Relaxed structures from a DFT study of an O vacancy in a stack of monoclinic HfO2(001) between Ti3AlC(001) electrodes

They can include metastable forms and reference structures, such as a clean host or a free molecule. Learned potentials proposed many of the starting structures, and made any amorphous part.

A periodic cell (Al24C16Hf60O119Ti56, net moment 0.1 μB), relaxed in r2SCAN:
275
Lattice="11.465 0 0 0.1213 11.555 0 -0.1703 -0.0264 27.0617" pbc="T T T"
Al 5.269 0.036 0.01
Al 11.006 0.035 0.049
Ti 5.624 3.12 0
Ti 2.599 6.074 0.037
Al 8.38 8.841 0.015
Al 8.29 3.094 0.223
Al 5.444 5.794 0.209
Al 2.547 8.813 0.172
Ti 1.078 1.585 1.827
Ti 6.875 10.224 1.835
Ti 3.911 1.578 1.858
Ti 1.113 4.428 1.881
Ti 9.727 7.318 1.932
C 2.464 0.123 1.962
C 8.209 0.11 2.029
Ti 6.756 1.527 2.015
Ti 9.674 1.542 2.05
C 11.112 2.999 2.046
Ti 3.928 4.408 2.029
Ti 1.078 7.284 2.049
Ti 6.91 7.37 1.985
C 5.434 8.768 1.991
C 11.172 8.775 2.015
Ti 4.042 10.242 2.01
Ti 9.719 10.197 1.974
C 5.379 3.001 2.092
Ti 9.739 4.484 2.128
C 2.542 5.884 2.104
C 8.284 5.889 2.074
Ti 4.01 7.307 2.127
Ti 1.132 10.238 2.069
Ti 6.831 4.457 2.228
Ti 8.127 0.028 4.107
Al 5.341 0.107 4.116
Al 11.075 0.129 4.087
Ti 2.532 0.222 4.068
Al 2.512 2.993 4.13
Ti 11.228 3.042 4.143
Ti 11.086 8.7 4.113
Al 2.578 8.768 4.11
Al 8.301 8.773 4.122
Ti 5.535 8.852 4.102
Ti 5.288 2.908 4.178
Al 8.256 2.978 4.162
Ti 2.466 5.776 4.179
Al 5.41 5.892 4.177
Al 11.146 5.883 4.172
Ti 8.341 5.98 4.209
Ti 1.137 10.228 6.045
Ti 9.674 1.529 6.142
C 2.479 0.111 6.165
C 8.215 0.098 6.191
C 11.106 2.994 6.242
Ti 6.844 4.429 6.2
Ti 3.995 7.332 6.162
C 5.441 8.776 6.185
C 11.166 8.771 6.219
Ti 9.713 10.177 6.184
Ti 4.068 10.269 6.203
Ti 6.741 1.475 6.293
Ti 1.105 1.595 6.277
C 5.396 2.982 6.279
Ti 3.929 4.407 6.281
Ti 9.739 4.482 6.269
C 2.545 5.891 6.286
Ti 1.074 7.288 6.281
Ti 6.906 7.37 6.301
Ti 3.926 1.544 6.387
Ti 1.106 4.43 6.447
C 8.271 5.892 6.376
Ti 9.709 7.348 6.412
Ti 6.892 10.204 6.382
Al 2.572 8.879 8.027
Al 11.042 0.037 8.08
Al 8.284 2.925 8.073
Al 5.407 5.861 8.124
Ti 8.286 0.179 8.304
Al 2.589 3.059 8.294
Al 11.101 5.862 8.265
Ti 5.384 8.603 8.27
Ti 11.326 8.96 8.344
Ti 2.39 11.543 8.272
Al 5.303 0.062 8.352
Ti 11.104 2.753 8.378
Ti 5.344 3.192 8.359
Ti 2.655 6.153 8.432
Al 8.415 8.921 8.444
Ti 8.287 5.533 8.544
O 3.576 3.204 9.912
O 2.462 0.716 10.019
O 10.318 5.85 9.958
O 5.745 8.263 10.147
O 8.024 0.899 10.168
O 0.24 2.375 10.337
O 11.286 8.608 10.266
O 5.264 11.474 10.299
O 2.563 6.728 10.45
O 7.58 4.805 10.518
Hf 6.419 6.423 10.892
Hf 1.814 8.534 10.875
Hf 4.042 1.55 11.021
Hf 10.936 4.122 10.965
Hf 7.768 2.817 11.11
Hf 8.84 10.896 11.102
Hf 0.839 0.643 11.242
Hf 3.197 4.939 11.203
Hf 10.128 7.371 11.346
Hf 5.429 9.771 11.384
O 5.82 2.507 11.492
O 10.391 0.108 11.73
O 1.223 4.69 11.7
O 8.121 7.198 11.695
O 3.487 9.4 11.683
O 5.088 5.371 12.078
O 9.612 3.092 12.155
O 7.339 10.042 12.245
O 2.73 0.765 12.438
O 0.547 7.608 12.4
O 3.532 3.17 12.545
O 1.236 10.172 12.472
O 10.394 5.587 12.586
O 8.098 0.915 12.654
O 5.845 7.852 12.666
O 9.699 8.795 12.871
O 0.472 1.668 13.043
O 7.385 3.862 13.077
O 2.866 6.07 13.12
O 5.093 10.843 13.164
Hf 5.409 3.55 13.44
Hf 9.955 1.238 13.518
Hf 0.87 5.837 13.545
Hf 7.716 8.195 13.514
Hf 3.071 10.458 13.527
Hf 9.084 4.56 13.902
Hf 4.533 6.843 13.926
Hf 11.465 9.177 13.889
Hf 6.889 11.515 13.933
Hf 2.23 2.227 13.974
O 5.797 1.734 14.248
O 1.286 4.009 14.324
O 3.581 8.631 14.297
O 10.576 11.009 14.336
O 8.287 6.429 14.359
O 9.99 2.886 14.844
O 5.428 5.145 14.816
O 0.909 7.476 14.929
O 7.788 9.819 14.872
O 3.098 0.51 14.971
O 8.471 0.807 15.197
O 3.884 3.106 15.171
O 10.816 5.422 15.183
O 6.283 7.734 15.225
O 1.647 10.036 15.163
O 10.326 8.808 15.66
O 1.14 1.905 15.773
O 8.105 4.3 15.763
O 3.557 6.574 15.808
O 5.904 11.218 15.806
Hf 4.775 1.428 16.135
Hf 0.237 3.741 16.134
Hf 2.572 8.343 16.147
Hf 9.478 10.669 16.122
Hf 7.219 6.103 16.183
Hf 8.535 2.446 16.531
Hf 3.992 4.731 16.54
Hf 10.861 7.048 16.544
Hf 1.635 0.102 16.583
Hf 6.321 9.38 16.559
O 6.521 2.184 16.878
O 1.973 4.472 16.901
O 4.314 9.096 16.911
O 11.214 11.311 16.951
O 10.42 2.711 17.469
O 5.884 5.039 17.505
O 1.297 7.328 17.532
O 8.215 9.661 17.521
O 3.539 0.394 17.552
O 8.822 0.568 17.775
O 4.251 2.855 17.77
O 11.169 5.188 17.793
O 6.678 7.458 17.806
O 2.051 9.783 17.825
O 10.493 8.084 18.337
O 1.262 1.106 18.406
O 8.16 3.467 18.367
O 3.624 5.695 18.433
O 5.948 10.329 18.427
Hf 10.71 0.832 18.742
Hf 6.153 3.157 18.727
Hf 1.61 5.45 18.757
Hf 8.515 7.788 18.788
Hf 3.946 10.069 18.786
Hf 9.877 4.188 19.147
Hf 3.007 1.815 19.183
Hf 5.357 6.463 19.194
Hf 0.766 8.748 19.19
Hf 7.689 11.088 19.175
O 6.618 1.337 19.519
O 2.003 3.584 19.5
O 4.358 8.23 19.54
O 9.035 6.029 19.647
O 11.347 10.579 19.602
O 10.766 2.505 20.035
O 1.671 7.082 20.129
O 3.894 0.132 20.152
O 6.275 4.772 20.162
O 8.582 9.421 20.159
O 4.685 2.739 20.346
O 9.257 0.413 20.364
O 0.136 5.032 20.439
O 7.009 7.355 20.428
O 2.459 9.638 20.528
O 8.799 3.862 20.951
O 11.135 8.408 20.994
O 6.643 10.806 21.009
O 1.962 1.484 21.071
O 4.361 6.171 21.053
Hf 5.531 1.01 21.335
Hf 0.998 3.309 21.334
Hf 7.916 5.662 21.44
Hf 3.402 7.943 21.431
Hf 10.289 10.288 21.397
Hf 9.239 2.054 21.714
Hf 4.852 4.323 21.795
Hf 0.233 6.641 21.817
Hf 7.102 8.998 21.831
Hf 2.469 11.226 21.916
O 2.798 3.952 22.111
O 7.28 1.645 22.216
O 5.088 8.736 22.209
O 0.512 10.9 22.368
O 11.132 2.283 22.508
O 9.729 5.977 22.49
O 2.104 6.86 22.667
O 4.241 0.035 22.782
O 6.68 4.644 22.828
O 9.066 9.227 22.761
O 9.558 0.231 22.937
O 5.03 2.456 22.891
O 7.426 7.2 22.978
O 0.534 4.731 23.128
O 2.841 9.342 23.288
O 8.856 3.146 23.572
O 11.324 7.77 23.603
O 4.431 5.312 23.666
O 6.777 10.08 23.674
O 1.936 0.716 23.858
Hf 2.479 4.879 23.923
Hf -0.07 0.849 23.965
Hf 6.972 2.539 24.084
Hf 9.315 7.38 24.053
Hf 4.797 9.788 24.113
Hf 3.77 1.587 24.321
Hf 10.303 4.3 24.285
Hf 6.137 6.176 24.429
Hf 8.645 10.673 24.372
Hf 1.613 8.146 24.495
O 5.331 7.979 24.871
O 7.618 0.815 24.958
O 2.649 3.207 25.018
O 8.181 5.959 25.009
O 11.129 2.6 25.053
O 2.247 6.398 25.173
O 5.35 2.376 25.306
O 10.564 11.24 25.31
O 9.035 8.859 25.413
O 4.291 11.456 25.413
Al 2.41 3.035 26.948
Ti 5.173 8.493 26.906
Ti 2.527 11.436 26.929
Ti 7.913 0.372 26.988
Ti 10.873 3.023 26.96
Ti 7.995 5.682 26.976
Al 10.893 5.817 26.953
Ti 11.037 8.721 26.977

A periodic cell (Al24C16Hf60O119Ti56, net moment 0.2 μB), relaxed in r2SCAN:
275
Lattice="11.465 0 0 0.1213 11.555 0 -0.1703 -0.0264 27.0617" pbc="T T T"
Al 5.27 0.038 0.01
Al 11.008 0.036 0.049
Ti 5.625 3.122 0
Ti 2.601 6.076 0.038
Al 8.383 8.841 0.017
Al 8.291 3.096 0.224
Al 5.444 5.796 0.211
Al 2.549 8.815 0.173
Ti 1.08 1.587 1.828
Ti 6.877 10.226 1.834
Ti 3.912 1.579 1.859
Ti 1.114 4.431 1.881
Ti 9.729 7.318 1.933
C 2.465 0.124 1.962
C 8.211 0.112 2.028
Ti 6.758 1.528 2.015
Ti 9.676 1.544 2.05
C 11.113 3.001 2.047
Ti 3.928 4.409 2.03
Ti 1.08 7.285 2.049
Ti 6.912 7.372 1.986
C 5.436 8.769 1.992
C 11.174 8.776 2.017
Ti 4.043 10.243 2.01
Ti 9.72 10.198 1.975
C 5.38 3.002 2.093
Ti 9.74 4.486 2.128
C 2.544 5.885 2.106
C 8.285 5.89 2.077
Ti 4.012 7.308 2.128
Ti 1.133 10.239 2.069
Ti 6.832 4.458 2.229
Ti 8.128 0.029 4.106
Al 5.342 0.108 4.116
Al 11.076 0.131 4.088
Ti 2.534 0.223 4.069
Al 2.513 2.995 4.13
Ti 11.23 3.044 4.144
Ti 11.088 8.701 4.114
Al 2.579 8.769 4.111
Al 8.302 8.774 4.123
Ti 5.536 8.855 4.102
Ti 5.289 2.91 4.179
Al 8.258 2.98 4.162
Ti 2.467 5.778 4.18
Al 5.412 5.894 4.178
Al 11.147 5.884 4.174
Ti 8.342 5.981 4.212
Ti 1.139 10.23 6.046
Ti 9.676 1.531 6.143
C 2.48 0.112 6.165
C 8.217 0.1 6.189
C 11.107 2.996 6.243
Ti 6.846 4.431 6.201
Ti 3.997 7.333 6.162
C 5.442 8.778 6.184
C 11.167 8.772 6.22
Ti 9.715 10.178 6.181
Ti 4.069 10.27 6.204
Ti 6.742 1.476 6.292
Ti 1.107 1.596 6.277
C 5.397 2.984 6.279
Ti 3.931 4.408 6.282
Ti 9.739 4.483 6.271
C 2.547 5.893 6.287
Ti 1.077 7.29 6.283
Ti 6.907 7.371 6.298
Ti 3.928 1.545 6.386
Ti 1.108 4.432 6.449
C 8.272 5.893 6.381
Ti 9.71 7.349 6.413
Ti 6.894 10.206 6.38
Al 2.574 8.88 8.028
Al 11.044 0.038 8.079
Al 8.284 2.924 8.074
Al 5.409 5.862 8.125
Ti 8.288 0.179 8.302
Al 2.591 3.06 8.295
Al 11.101 5.863 8.267
Ti 5.388 8.605 8.269
Ti 11.325 8.961 8.345
Ti 2.392 11.545 8.272
Al 5.303 0.063 8.353
Ti 11.105 2.755 8.377
Ti 5.349 3.192 8.358
Ti 2.656 6.155 8.434
Al 8.415 8.927 8.439
Ti 8.286 5.525 8.547
O 3.576 3.206 9.913
O 2.46 0.72 10.019
O 10.312 5.85 9.958
O 5.745 8.264 10.148
O 8.027 0.899 10.166
O 0.238 2.373 10.338
O 11.283 8.604 10.267
O 5.262 11.475 10.299
O 7.582 4.807 10.522
O 2.567 6.73 10.452
Hf 6.417 6.424 10.892
Hf 1.812 8.535 10.874
Hf 4.041 1.552 11.021
Hf 10.935 4.121 10.964
Hf 7.767 2.818 11.109
Hf 8.837 10.897 11.104
Hf 0.838 0.64 11.243
Hf 3.196 4.94 11.204
Hf 10.13 7.367 11.35
Hf 5.427 9.772 11.383
O 5.819 2.507 11.493
O 10.389 0.107 11.732
O 1.221 4.691 11.7
O 8.121 7.203 11.691
O 3.486 9.397 11.686
O 5.087 5.371 12.08
O 9.611 3.092 12.156
O 7.337 10.041 12.245
O 2.729 0.764 12.438
O 0.546 7.608 12.402
O 3.531 3.17 12.546
O 1.235 10.172 12.472
O 10.393 5.587 12.587
O 8.096 0.916 12.654
O 5.845 7.851 12.667
O 9.699 8.792 12.873
O 0.471 1.667 13.044
O 7.385 3.861 13.078
O 2.866 6.07 13.121
O 5.092 10.844 13.165
Hf 5.408 3.55 13.441
Hf 9.954 1.238 13.519
Hf 0.87 5.837 13.547
Hf 7.715 8.194 13.514
Hf 3.07 10.457 13.527
Hf 9.083 4.559 13.9
Hf 4.533 6.843 13.927
Hf 11.465 9.177 13.89
Hf 6.887 11.515 13.933
Hf 2.229 2.226 13.974
O 5.797 1.734 14.251
O 1.286 4.009 14.325
O 3.582 8.631 14.3
O 10.577 11.009 14.338
O 8.285 6.428 14.358
O 9.99 2.886 14.843
O 5.429 5.145 14.817
O 0.907 7.476 14.931
O 7.787 9.819 14.872
O 3.097 0.51 14.972
O 8.471 0.807 15.197
O 3.884 3.106 15.172
O 10.815 5.422 15.184
O 6.282 7.734 15.225
O 1.647 10.035 15.163
O 10.323 8.807 15.659
O 1.137 1.904 15.772
O 8.103 4.299 15.763
O 3.555 6.572 15.809
O 5.902 11.217 15.805
Hf 4.774 1.428 16.135
Hf 0.236 3.741 16.134
Hf 2.571 8.343 16.149
Hf 9.477 10.669 16.122
Hf 7.219 6.102 16.183
Hf 8.534 2.446 16.531
Hf 3.991 4.731 16.54
Hf 10.858 7.047 16.544
Hf 1.633 0.102 16.584
Hf 6.32 9.379 16.559
O 6.52 2.181 16.88
O 1.972 4.471 16.902
O 4.314 9.093 16.913
O 11.213 11.308 16.953
O 10.418 2.71 17.469
O 5.883 5.04 17.505
O 1.295 7.328 17.532
O 8.213 9.661 17.521
O 3.537 0.394 17.552
O 8.82 0.568 17.776
O 4.251 2.854 17.771
O 11.168 5.188 17.793
O 6.676 7.459 17.806
O 2.051 9.782 17.825
O 10.491 8.085 18.336
O 1.261 1.107 18.405
O 8.158 3.468 18.366
O 3.622 5.697 18.433
O 5.947 10.332 18.426
Hf 10.709 0.832 18.743
Hf 6.152 3.156 18.729
Hf 1.609 5.449 18.757
Hf 8.514 7.787 18.789
Hf 3.945 10.068 18.787
Hf 9.874 4.188 19.146
Hf 3.005 1.814 19.184
Hf 5.356 6.462 19.194
Hf 0.765 8.748 19.19
Hf 7.687 11.088 19.174
O 6.619 1.338 19.521
O 2.002 3.585 19.501
O 4.36 8.231 19.542
O 9.035 6.03 19.648
O 11.347 10.579 19.603
O 10.762 2.505 20.035
O 1.669 7.082 20.129
O 3.892 0.132 20.152
O 6.273 4.772 20.161
O 8.58 9.421 20.158
O 4.684 2.738 20.346
O 9.256 0.412 20.365
O 0.134 5.031 20.439
O 7.008 7.354 20.429
O 2.457 9.637 20.529
O 8.795 3.862 20.95
O 11.131 8.407 20.991
O 6.641 10.806 21.008
O 1.96 1.484 21.071
O 4.359 6.171 21.052
Hf 5.53 1.01 21.336
Hf 0.997 3.31 21.335
Hf 7.915 5.662 21.441
Hf 3.401 7.943 21.433
Hf 10.288 10.288 21.397
Hf 9.237 2.055 21.713
Hf 4.85 4.324 21.795
Hf 0.231 6.641 21.817
Hf 7.1 8.998 21.831
Hf 2.467 11.226 21.916
O 2.797 3.952 22.111
O 7.278 1.645 22.217
O 5.087 8.735 22.211
O 0.511 10.896 22.369
O 11.13 2.283 22.507
O 9.727 5.974 22.492
O 2.102 6.86 22.666
O 4.24 0.034 22.782
O 6.678 4.644 22.828
O 9.064 9.226 22.761
O 9.557 0.232 22.937
O 5.028 2.457 22.892
O 7.425 7.199 22.977
O 0.533 4.73 23.128
O 2.84 9.341 23.288
O 8.855 3.147 23.572
O 11.322 7.772 23.6
O 4.429 5.316 23.664
O 6.776 10.081 23.674
O 1.935 0.715 23.859
Hf 2.479 4.88 23.924
Hf -0.072 0.85 23.965
Hf 6.97 2.54 24.084
Hf 9.313 7.382 24.052
Hf 4.795 9.788 24.112
Hf 3.768 1.587 24.322
Hf 10.301 4.301 24.284
Hf 6.135 6.177 24.43
Hf 8.643 10.674 24.372
Hf 1.61 8.146 24.495
O 5.332 7.982 24.872
O 7.618 0.817 24.958
O 2.65 3.209 25.02
O 8.179 5.965 25.013
O 11.13 2.6 25.052
O 2.245 6.399 25.174
O 5.35 2.372 25.308
O 10.564 11.241 25.31
O 9.036 8.86 25.413
O 4.29 11.456 25.414
Al 2.411 3.035 26.949
Ti 5.174 8.494 26.908
Ti 2.527 11.437 26.93
Ti 7.915 0.374 26.988
Ti 10.875 3.024 26.96
Ti 7.994 5.685 26.979
Al 10.893 5.819 26.952
Ti 11.039 8.723 26.978

A periodic cell (Al24C16Hf60O119Ti56, net moment 3.4 μB), relaxed in HSE06:
275
Lattice="11.465 0 0 0.1213 11.555 0 -0.1703 -0.0264 27.0617" pbc="T T T"
Al 5.244 0.05 0.028
Ti 5.612 3.128 0.009
Al 8.385 8.83 0.031
Al 10.983 0.021 0.06
Ti 2.577 6.076 0.057
Al 8.268 3.107 0.231
Al 5.408 5.797 0.234
Al 2.526 8.808 0.193
Ti 1.055 1.581 1.835
Ti 6.856 10.222 1.817
Ti 3.885 1.576 1.859
Ti 1.091 4.422 1.884
Ti 9.707 7.315 1.942
C 2.441 0.123 1.989
C 8.19 0.109 2.036
Ti 6.731 1.519 2.01
Ti 9.647 1.543 2.046
Ti 3.902 4.407 2.04
Ti 6.888 7.376 1.992
C 5.41 8.77 2.01
C 11.148 8.776 2.048
Ti 9.697 10.199 1.985
Ti 4.029 10.254 2.012
C 5.358 3 2.08
C 11.089 2.993 2.056
Ti 9.719 4.483 2.125
C 2.518 5.882 2.105
C 8.26 5.89 2.095
Ti 1.05 7.278 2.058
Ti 3.98 7.312 2.135
Ti 1.117 10.236 2.08
Ti 6.806 4.458 2.23
Ti 8.097 0.02 4.099
Al 5.32 0.103 4.111
Al 11.053 0.13 4.09
Ti 2.519 0.223 4.075
Ti 5.247 2.899 4.149
Al 2.483 2.988 4.123
Ti 11.211 3.052 4.141
Ti 11.056 8.692 4.128
Al 2.557 8.764 4.114
Al 8.274 8.771 4.125
Ti 5.521 8.86 4.105
Al 8.238 2.975 4.151
Ti 2.422 5.763 4.167
Al 5.385 5.898 4.166
Al 11.118 5.88 4.173
Ti 8.329 5.988 4.214
Ti 1.119 10.218 6.039
Ti 9.655 1.527 6.141
Ti 3.974 7.327 6.149
C 2.457 0.107 6.161
C 8.192 0.097 6.176
C 5.373 2.98 6.213
C 11.08 2.994 6.226
Ti 6.819 4.424 6.166
C 5.416 8.773 6.178
C 11.137 8.763 6.225
Ti 9.697 10.181 6.17
Ti 4.049 10.267 6.193
Ti 6.712 1.471 6.262
Ti 1.085 1.597 6.27
Ti 3.897 4.397 6.255
Ti 9.72 4.485 6.283
C 2.524 5.885 6.263
Ti 1.046 7.278 6.276
Ti 6.869 7.357 6.303
Ti 3.903 1.545 6.374
C 8.242 5.89 6.361
Ti 9.681 7.34 6.433
Ti 6.866 10.204 6.354
Ti 1.082 4.427 6.458
Al 8.243 2.9 8.039
Al 2.55 8.88 8.002
Al 11.034 0.029 8.057
Al 5.368 5.83 8.128
Ti 5.36 8.588 8.247
Ti 2.256 -0.009 8.258
Al 5.298 0.071 8.34
Ti 8.277 0.163 8.272
Al 2.591 3.064 8.277
Ti 5.358 3.094 8.301
Al 11.079 5.864 8.259
Ti 11.314 8.956 8.334
Ti 11.092 2.752 8.357
Ti 2.616 6.147 8.409
Al 8.381 8.939 8.393
Ti 8.223 5.495 8.515
O 3.534 3.236 9.921
O 2.464 0.714 9.998
O 10.411 5.843 9.989
O 8.069 0.964 10.131
O 5.764 8.283 10.114
O 0.225 2.359 10.306
O 11.276 8.597 10.258
O 5.276 11.45 10.296
O 2.537 6.717 10.424
O 7.607 4.845 10.52
Hf 6.426 6.444 10.878
Hf 1.813 8.532 10.867
Hf 4.077 1.572 10.963
Hf 10.97 4.107 10.97
Hf 7.745 2.865 11.091
Hf 8.829 10.967 11.091
Hf 0.859 0.637 11.229
Hf 3.217 4.954 11.205
Hf 10.158 7.35 11.359
Hf 5.443 9.764 11.385
O 5.832 2.484 11.569
O 10.407 0.101 11.731
O 1.247 4.674 11.716
O 8.145 7.246 11.656
O 3.498 9.383 11.679
O 9.607 3.1 12.138
O 5.105 5.382 12.075
O 7.366 10.048 12.239
O 2.754 0.77 12.414
O 0.57 7.608 12.4
O 3.55 3.185 12.546
O 1.255 10.169 12.466
O 8.121 0.897 12.648
O 10.423 5.575 12.596
O 5.87 7.849 12.65
O 9.728 8.747 12.911
O 0.489 1.676 13.021
O 7.395 3.879 13.071
O 2.887 6.077 13.11
O 5.115 10.83 13.165
Hf 5.422 3.541 13.449
Hf 9.976 1.239 13.51
Hf 0.895 5.835 13.548
Hf 7.745 8.199 13.503
Hf 3.092 10.464 13.513
Hf 9.094 4.559 13.9
Hf 4.554 6.85 13.926
Hf 0.021 9.181 13.897
Hf 6.903 11.515 13.939
Hf 2.251 2.23 13.958
O 5.825 1.735 14.276
O 1.309 4.012 14.334
O 8.288 6.421 14.344
O 3.599 8.635 14.3
O 10.592 11.011 14.338
O 10.001 2.886 14.839
O 5.437 5.153 14.824
O 0.92 7.479 14.932
O 7.802 9.82 14.872
O 3.11 0.517 14.962
O 8.492 0.807 15.194
O 3.906 3.102 15.173
O 10.839 5.421 15.188
O 6.301 7.735 15.218
O 1.673 10.038 15.159
O 10.358 8.818 15.675
O 1.153 1.903 15.757
O 8.116 4.296 15.757
O 3.565 6.572 15.799
O 5.917 11.212 15.804
Hf 4.793 1.425 16.137
Hf 0.255 3.736 16.131
Hf 2.588 8.343 16.143
Hf 9.495 10.667 16.122
Hf 7.231 6.098 16.175
Hf 8.546 2.444 16.535
Hf 4.003 4.733 16.542
Hf 10.872 7.046 16.549
Hf 1.645 0.106 16.579
Hf 6.334 9.376 16.561
O 6.537 2.176 16.895
O 1.987 4.469 16.91
O 4.329 9.091 16.92
O 11.229 11.319 16.953
O 10.428 2.714 17.472
O 5.893 5.041 17.509
O 1.307 7.332 17.536
O 8.223 9.664 17.525
O 3.544 0.396 17.552
O 8.84 0.565 17.776
O 4.271 2.853 17.774
O 11.188 5.185 17.797
O 6.693 7.454 17.802
O 2.068 9.78 17.825
O 10.507 8.078 18.343
O 1.275 1.114 18.398
O 8.174 3.469 18.367
O 3.636 5.703 18.427
O 5.961 10.335 18.423
Hf 10.726 0.837 18.741
Hf 6.17 3.158 18.731
Hf 1.625 5.455 18.756
Hf 8.528 7.787 18.786
Hf 3.961 10.071 18.783
Hf 3.018 1.82 19.186
Hf 9.887 4.195 19.153
Hf 5.368 6.466 19.198
Hf 0.778 8.751 19.194
Hf 7.698 11.093 19.179
O 6.635 1.341 19.535
O 2.019 3.59 19.51
O 4.373 8.234 19.549
O 11.354 10.578 19.601
O 9.045 6.03 19.658
O 10.773 2.507 20.047
O 1.677 7.085 20.137
O 3.898 0.138 20.156
O 6.28 4.775 20.169
O 8.589 9.423 20.163
O 9.271 0.414 20.365
O 4.703 2.735 20.353
O 0.15 5.034 20.442
O 7.024 7.355 20.425
O 2.475 9.636 20.531
O 8.809 3.864 20.955
O 4.368 6.17 21.05
O 11.147 8.411 20.998
O 6.653 10.807 21.007
O 1.962 1.486 21.065
Hf 5.546 1.012 21.344
Hf 1.012 3.311 21.332
Hf 7.925 5.662 21.446
Hf 3.411 7.94 21.43
Hf 10.293 10.282 21.39
Hf 9.238 2.055 21.72
Hf 4.861 4.322 21.804
Hf 0.232 6.643 21.828
Hf 7.11 8.998 21.837
Hf 2.482 11.232 21.913
O 2.812 3.947 22.12
O 7.287 1.652 22.235
O 5.095 8.737 22.22
O 0.52 10.904 22.356
O 11.125 2.32 22.541
O 9.733 5.986 22.506
O 2.107 6.871 22.678
O 4.248 0.038 22.785
O 6.682 4.661 22.841
O 9.07 9.235 22.77
O 9.57 0.23 22.933
O 5.041 2.456 22.909
O 7.437 7.199 22.97
O 0.565 4.733 23.112
O 2.849 9.341 23.299
O 8.862 3.145 23.582
O 11.329 7.764 23.619
O 4.431 5.328 23.657
O 6.785 10.084 23.671
O 1.947 0.716 23.837
Hf -0.06 0.818 23.948
Hf 2.498 4.885 23.928
Hf 6.977 2.543 24.112
Hf 9.312 7.372 24.079
Hf 4.808 9.798 24.109
Hf 3.769 1.587 24.343
Hf 10.383 4.2 24.268
Hf 6.122 6.207 24.441
Hf 8.658 10.676 24.381
Hf 1.616 8.14 24.499
O 5.315 8.002 24.896
O 7.625 0.811 24.975
O 2.651 3.215 25.019
O 11.158 2.533 25.089
O 8.09 6.101 25.1
O 2.229 6.39 25.196
O 5.351 2.372 25.323
O 10.585 11.223 25.298
O 9.012 8.875 25.411
O 4.3 11.446 25.41
Al 10.849 5.794 26.94
Ti 5.155 8.513 26.932
Ti 2.502 11.455 26.948
Ti 7.887 0.376 27.006
Al 2.393 3.029 26.961
Ti 10.866 3.006 26.979
Ti 7.935 5.7 27.021
Ti 11.052 8.714 27.03
